Relaxed structures from a DFT study of these cases:
- As in place of one W atom 3.1 Å below the Si-terminated tetragonal WSi2(112) surface
- As in place of one W atom 5.1 Å below the Si-terminated tetragonal WSi2(112) surface

They can include metastable forms, forms that only their symmetry keeps from distorting, and reference structures, such as a clean host or a free molecule. Many lattices were held, and may come from another functional. Learned potentials proposed many of the starting structures, and made any amorphous part.

A slab (1 As, 48 Si and 19 W atoms), relaxed in rev-vdW-DF2 with the first 20 atoms held:
68
Lattice="9.1245 0 0 -4.5622 9.0855 0 0 0 24" pbc="T T F"
Si 2.281 3.577 5.5
Si 6.843 3.577 5.5
Si -2.281 8.12 5.5
Si 2.281 8.12 5.5
Si 0 2.423 6.17
Si 4.562 2.423 6.17
Si 0 6.966 6.17
Si 4.562 6.966 6.17
W 2.281 1.302 6.821
W 6.843 1.302 6.821
W -2.281 5.844 6.821
W 2.281 5.844 6.821
Si 0 0.18 7.473
Si 4.562 0.18 7.473
Si 0 4.723 7.473
Si 4.562 4.723 7.473
Si 2.281 3.569 8.143
Si 6.843 3.569 8.143
Si -2.281 8.111 8.143
Si 2.281 8.111 8.143
W -0.005 2.438 8.813
W 4.567 2.438 8.821
W 0.004 6.984 8.813
W 4.558 6.982 8.816
Si 2.281 1.303 9.418
Si 6.84 1.298 9.417
Si 2.278 5.84 9.435
Si -2.28 5.851 9.417
Si 0.005 0.155 10.103
Si 4.562 0.156 10.116
Si 0.002 4.7 10.109
Si 4.56 4.699 10.116
W 2.284 3.562 10.763
W 6.834 3.572 10.777
W -2.276 8.118 10.764
W 2.281 8.096 10.778
Si 0.005 2.438 11.436
Si 4.549 2.443 11.469
Si 0.002 6.98 11.463
Si 4.569 6.974 11.45
Si 2.292 1.329 12.128
Si 6.828 1.309 12.087
Si 2.274 5.787 12.135
Si -2.267 5.853 12.097
W 0.007 0.165 12.711
W -0.018 4.68 12.734
W 4.575 0.145 12.757
W 4.564 4.715 12.758
Si -2.294 8.109 13.349
Si 2.33 8.163 13.272
Si 6.82 3.53 13.372
Si 2.289 3.648 13.415
Si -0.039 2.402 14.117
Si 4.528 2.467 14.246
Si 0.088 6.931 14.232
Si 4.589 6.992 14.172
W 6.831 1.229 14.647
W -2.233 5.821 14.635
W 2.246 1.331 14.678
Si -0.046 0.164 15.352
Si 4.6 0.259 15.423
Si -0.137 4.637 15.376
Si 4.765 4.68 15.397
Si 2.21 7.341 15.467
Si -2.038 8.06 15.79
Si 6.819 3.417 15.891
Si 1.869 3.518 15.978
As 3.076 5.402 16.904

A slab (1 As, 48 Si and 19 W atoms), relaxed in rev-vdW-DF2 with the first 20 atoms held:
68
Lattice="9.1245 0 0 -4.5622 9.0855 0 0 0 24" pbc="T T F"
Si 2.281 3.577 5.5
Si 6.843 3.577 5.5
Si -2.281 8.12 5.5
Si 2.281 8.12 5.5
Si 0 2.423 6.17
Si 4.562 2.423 6.17
Si 0 6.966 6.17
Si 4.562 6.966 6.17
W 2.281 1.302 6.821
W 6.843 1.302 6.821
W -2.281 5.844 6.821
W 2.281 5.844 6.821
Si 0 0.18 7.473
Si 4.562 0.18 7.473
Si 0 4.723 7.473
Si 4.562 4.723 7.473
Si 2.281 3.569 8.143
Si 6.843 3.569 8.143
Si -2.281 8.111 8.143
Si 2.281 8.111 8.143
W -0.005 2.437 8.82
W 4.569 2.438 8.826
W 0.001 6.983 8.817
W 4.558 6.982 8.816
Si 2.281 1.305 9.42
Si 6.844 1.299 9.419
Si -2.285 5.847 9.416
Si 2.282 5.844 9.437
Si 0.003 0.157 10.113
Si 4.556 0.157 10.112
Si 0.005 4.694 10.111
Si 4.556 4.699 10.109
W 2.279 3.561 10.775
W 6.85 3.574 10.789
W -2.287 8.119 10.772
W 2.286 8.104 10.79
Si 0.01 2.436 11.446
Si -0.002 6.978 11.408
Si 4.561 6.981 11.436
Si 4.555 2.437 11.453
Si 2.284 1.318 12.127
Si 6.849 1.3 12.106
Si 2.285 5.824 12.144
Si -2.291 5.852 12.093
W 4.569 4.705 12.732
W 4.568 0.143 12.763
W -0.004 0.167 12.759
W 0.002 4.723 12.761
Si 2.243 8.135 13.319
Si 6.841 3.555 13.367
Si 2.292 3.659 13.399
Si -2.273 8.098 13.369
Si 0.025 2.431 14.135
Si -0.042 6.938 14.056
Si 4.569 2.479 14.175
Si 4.537 6.908 14.156
W -2.323 5.786 14.644
W 2.31 1.236 14.677
W 6.858 1.279 14.669
Si 0.001 0.289 15.421
Si 4.602 0.306 15.419
Si 0.117 4.748 15.383
Si 4.47 4.729 15.373
Si 2.731 7.724 15.579
Si 6.89 3.5 15.849
Si -2.532 7.999 15.84
Si 2.301 3.461 15.857
As 0.584 7.001 16.498

A slab (1 As, 48 Si and 19 W atoms), relaxed in rev-vdW-DF2 with the first 20 atoms held:
68
Lattice="9.1245 0 0 -4.5622 9.0855 0 0 0 24" pbc="T T F"
Si 2.281 3.577 5.5
Si 6.843 3.577 5.5
Si -2.281 8.12 5.5
Si 2.281 8.12 5.5
Si 0 2.423 6.17
Si 4.562 2.423 6.17
Si 0 6.966 6.17
Si 4.562 6.966 6.17
W 2.281 1.302 6.821
W 6.843 1.302 6.821
W -2.281 5.844 6.821
W 2.281 5.844 6.821
Si 0 0.18 7.473
Si 4.562 0.18 7.473
Si 0 4.723 7.473
Si 4.562 4.723 7.473
Si 2.281 3.569 8.143
Si 6.843 3.569 8.143
Si -2.281 8.111 8.143
Si 2.281 8.111 8.143
W -0.004 2.438 8.817
W 4.566 2.436 8.816
W 0.001 6.979 8.819
W 4.561 6.986 8.807
Si 2.279 1.3 9.416
Si 6.846 1.3 9.42
Si -2.282 5.845 9.418
Si 2.278 5.844 9.429
Si 4.564 0.143 10.111
Si 0.007 0.163 10.104
Si -0.001 4.697 10.128
Si 4.556 4.704 10.099
W 2.272 3.564 10.762
W 6.842 3.576 10.784
W -2.269 8.117 10.771
W 2.282 8.097 10.792
Si 4.551 2.431 11.412
Si 4.57 6.992 11.435
Si 0.003 2.461 11.47
Si 0.003 6.967 11.465
Si 2.29 1.307 12.098
Si 6.846 1.291 12.093
Si -2.296 5.841 12.106
Si 2.304 5.809 12.097
W 0.004 0.182 12.709
W 4.561 4.691 12.685
W 4.572 0.121 12.761
W -0.008 4.717 12.796
Si 6.849 3.518 13.396
Si 2.304 3.585 13.405
Si -2.357 8.114 13.38
Si 2.32 8.102 13.376
Si 4.58 2.437 14.025
Si 4.538 7.011 14.102
Si -0.193 6.976 14.169
Si 0.035 2.489 14.282
W 6.843 1.202 14.627
W 2.361 1.292 14.648
W -2.423 5.757 14.666
As 1.53 5.602 15.147
Si 4.392 4.805 15.308
Si 4.601 0.153 15.407
Si 0.104 0.356 15.369
Si -0.465 4.461 15.568
Si 2.869 7.809 15.812
Si 6.304 3.281 15.92
Si -2.055 7.967 15.873
Si 3.678 2.747 16.352

A slab (1 As, 48 Si and 19 W atoms), relaxed in rev-vdW-DF2 with the first 20 atoms held:
68
Lattice="9.1245 0 0 -4.5622 9.0855 0 0 0 24" pbc="T T F"
Si 2.281 3.577 5.5
Si 6.843 3.577 5.5
Si -2.281 8.12 5.5
Si 2.281 8.12 5.5
Si 0 2.423 6.17
Si 4.562 2.423 6.17
Si 0 6.966 6.17
Si 4.562 6.966 6.17
W 2.281 1.302 6.821
W 6.843 1.302 6.821
W -2.281 5.844 6.821
W 2.281 5.844 6.821
Si 0 0.18 7.473
Si 4.562 0.18 7.473
Si 0 4.723 7.473
Si 4.562 4.723 7.473
Si 2.281 3.569 8.143
Si 6.843 3.569 8.143
Si -2.281 8.111 8.143
Si 2.281 8.111 8.143
W -0.001 2.43 8.793
W 4.561 2.443 8.846
W -0.001 6.98 8.824
W 4.562 6.984 8.814
Si 2.273 1.296 9.418
Si 6.849 1.296 9.418
Si -2.283 5.838 9.407
Si 2.281 5.839 9.409
Si 4.563 0.145 10.128
Si 0.001 0.167 10.112
Si 4.563 4.716 10.118
Si 0 4.693 10.194
W 2.275 3.566 10.77
W 6.845 3.567 10.773
W -2.29 8.101 10.775
W 2.29 8.105 10.773
Si -0.001 2.466 11.401
Si 4.561 2.43 11.477
Si -0.001 6.998 11.452
Si 4.562 6.993 11.456
Si 2.271 1.289 12.093
Si 6.847 1.289 12.096
Si -2.274 5.818 12.076
Si 2.276 5.825 12.08
W 4.563 0.142 12.749
W -0.002 0.21 12.741
W 4.56 4.714 12.735
Si 2.448 3.525 13.315
Si 6.686 3.521 13.337
Si -2.259 8.09 13.387
Si 2.249 8.089 13.368
As -0.017 4.762 13.61
Si 4.569 6.972 14.161
Si 4.547 2.483 14.308
Si -0.052 2.306 14.427
Si 0.003 7.197 14.537
W 2.281 1.264 14.648
W -2.265 5.797 14.635
W 6.829 1.261 14.665
W 2.267 5.818 14.66
Si 0.02 0.091 15.36
Si 4.532 4.766 15.407
Si 4.542 0.277 15.457
Si 1.76 3.479 15.785
Si 6.692 3.502 15.909
Si 2.404 8.024 15.928
Si -2.297 8.027 15.994
Si -0.07 5.011 16.185

A slab (1 As, 48 Si and 19 W atoms), relaxed in rev-vdW-DF2 with the first 20 atoms held:
68
Lattice="9.1245 0 0 -4.5622 9.0855 0 0 0 24" pbc="T T F"
Si 2.281 3.577 5.5
Si 6.843 3.577 5.5
Si -2.281 8.12 5.5
Si 2.281 8.12 5.5
Si 0 2.423 6.17
Si 4.562 2.423 6.17
Si 0 6.966 6.17
Si 4.562 6.966 6.17
W 2.281 1.302 6.821
W 6.843 1.302 6.821
W -2.281 5.844 6.821
W 2.281 5.844 6.821
Si 0 0.18 7.473
Si 4.562 0.18 7.473
Si 0 4.723 7.473
Si 4.562 4.723 7.473
Si 2.281 3.569 8.143
Si 6.843 3.569 8.143
Si -2.281 8.111 8.143
Si 2.281 8.111 8.143
W 0.004 2.421 8.807
W 4.562 6.983 8.832
W 4.557 2.454 8.868
W -0.004 6.969 8.852
Si 2.28 1.304 9.43
Si 6.847 1.3 9.42
Si -2.293 5.845 9.421
Si 2.286 5.847 9.416
Si -0.034 4.651 10.025
Si 0.003 0.149 10.108
Si 4.573 0.169 10.122
Si 4.57 4.713 10.126
W 2.247 3.593 10.819
W 6.846 3.573 10.792
W -2.269 8.107 10.8
W 2.296 8.115 10.783
Si -0.028 2.382 11.377
Si 0.011 7.076 11.432
Si 4.571 2.436 11.5
Si 4.628 7.026 11.479
Si 2.261 1.294 12.126
Si 6.843 1.302 12.13
Si -2.302 5.814 12.146
Si 2.491 5.921 12.064
W -0.007 0.187 12.75
W 4.553 0.149 12.762
W 4.564 4.701 12.757
As 0.393 4.809 12.75
Si 2.5 3.478 13.427
Si 6.82 3.584 13.395
Si -2.269 8.096 13.426
Si 2.255 8.114 13.419
Si 4.554 6.999 14.228
Si 4.59 2.455 14.295
Si -0.026 2.382 14.548
Si -0.023 7.132 14.497
W 2.246 5.806 14.633
W 2.289 1.267 14.687
W 6.838 1.278 14.675
W -2.31 5.819 14.698
Si -0.013 0.111 15.376
Si 4.563 0.228 15.43
Si 4.507 4.786 15.414
Si -0.103 4.795 15.466
Si 1.913 3.522 15.921
Si 6.551 3.499 15.964
Si 2.29 8.023 16.014
Si -2.286 8.06 16.023

A slab (1 As, 48 Si and 19 W atoms), relaxed in rev-vdW-DF2 with the first 20 atoms held:
68
Lattice="9.1245 0 0 -4.5622 9.0855 0 0 0 24" pbc="T T F"
Si 2.281 3.577 5.5
Si 6.843 3.577 5.5
Si -2.281 8.12 5.5
Si 2.281 8.12 5.5
Si 0 2.423 6.17
Si 4.562 2.423 6.17
Si 0 6.966 6.17
Si 4.562 6.966 6.17
W 2.281 1.302 6.821
W 6.843 1.302 6.821
W -2.281 5.844 6.821
W 2.281 5.844 6.821
Si 0 0.18 7.473
Si 4.562 0.18 7.473
Si 0 4.723 7.473
Si 4.562 4.723 7.473
Si 2.281 3.569 8.143
Si 6.843 3.569 8.143
Si -2.281 8.111 8.143
Si 2.281 8.111 8.143
W 0 2.433 8.798
W 4.561 2.44 8.833
W 0.001 6.981 8.804
W 4.561 6.987 8.804
Si 2.269 1.295 9.418
Si 6.855 1.292 9.419
Si -2.286 5.838 9.406
Si 2.284 5.84 9.417
Si 4.562 0.14 10.109
Si 0.002 0.168 10.125
Si 4.562 4.718 10.118
Si -0.001 4.703 10.202
W 2.269 3.564 10.762
W 6.851 3.559 10.759
W -2.274 8.1 10.76
W 2.279 8.104 10.773
Si 0.003 6.979 11.441
Si 4.562 2.44 11.45
Si -0.004 2.49 11.465
Si 4.565 6.984 11.47
Si 2.277 1.296 12.1
Si 6.848 1.303 12.109
Si -2.188 5.784 12.065
Si 2.212 5.791 12.124
W 4.565 0.145 12.724
W 0.002 0.19 12.741
W 4.557 4.695 12.705
Si 2.261 3.579 13.325
Si 6.898 3.593 13.354
Si -2.292 8.09 13.36
Si 2.285 8.095 13.362
Si 4.585 2.448 14.099
Si 4.592 6.994 14.147
Si 0.012 6.999 14.161
Si -0.023 2.382 14.462
W 2.307 1.275 14.648
W -2.296 5.795 14.556
W 6.828 1.272 14.662
W 2.318 5.789 14.662
Si 4.592 0.175 15.334
Si 4.601 4.833 15.312
Si 0.074 0.138 15.373
As 0.054 4.73 15.495
Si 2.634 3.454 15.824
Si 2.48 8.035 15.867
Si 6.558 3.572 15.995
Si -1.831 7.841 15.98
Si -1.466 5.474 17.201

A slab (1 As, 48 Si and 19 W atoms), relaxed in rev-vdW-DF2 with the first 20 atoms held:
68
Lattice="9.1245 0 0 -4.5622 9.0855 0 0 0 24" pbc="T T F"
Si 2.281 3.577 5.5
Si 6.843 3.577 5.5
Si -2.281 8.12 5.5
Si 2.281 8.12 5.5
Si 0 2.423 6.17
Si 4.562 2.423 6.17
Si 0 6.966 6.17
Si 4.562 6.966 6.17
W 2.281 1.302 6.821
W 6.843 1.302 6.821
W -2.281 5.844 6.821
W 2.281 5.844 6.821
Si 0 0.18 7.473
Si 4.562 0.18 7.473
Si 0 4.723 7.473
Si 4.562 4.723 7.473
Si 2.281 3.569 8.143
Si 6.843 3.569 8.143
Si -2.281 8.111 8.143
Si 2.281 8.111 8.143
W 0 2.43 8.836
W 4.561 2.429 8.836
W -0.003 6.98 8.833
W 4.564 6.979 8.832
Si 2.279 1.315 9.417
Si 6.843 1.364 9.383
Si -2.282 5.837 9.441
Si 2.283 5.831 9.371
Si 0.083 0.154 10.093
Si 4.475 0.156 10.09
Si 0.01 4.704 10.126
Si 4.551 4.704 10.125
W 2.282 3.585 10.779
W 6.841 3.565 10.798
W -2.281 8.111 10.781
As 2.273 8.261 11.087
Si -0.002 2.439 11.48
Si 4.563 2.44 11.482
Si -0.091 6.959 11.477
Si 4.65 6.961 11.474
Si 2.281 1.284 12.105
Si -2.282 5.825 12.133
Si 2.28 5.783 12.219
Si 6.842 1.439 12.26
W -0.045 0.136 12.724
W 4.608 0.136 12.723
W -0.001 4.699 12.75
W 4.562 4.703 12.751
Si 2.28 3.538 13.388
Si -2.281 8.082 13.388
Si 6.84 3.597 13.453
Si 2.28 8.104 13.658
Si 0 2.482 14.327
Si 4.563 2.484 14.331
Si -0.008 7.002 14.342
Si 4.568 7.002 14.343
W 2.28 1.249 14.648
W 6.841 1.298 14.732
W -2.281 5.819 14.692
W 2.279 5.789 14.731
Si -0.02 0.172 15.388
Si 4.567 0.171 15.386
Si 0 4.715 15.403
Si 4.568 4.715 15.403
Si 2.299 3.464 15.919
Si 6.87 3.513 16.016
Si -2.327 8.044 15.958
Si 2.229 8.036 16.14
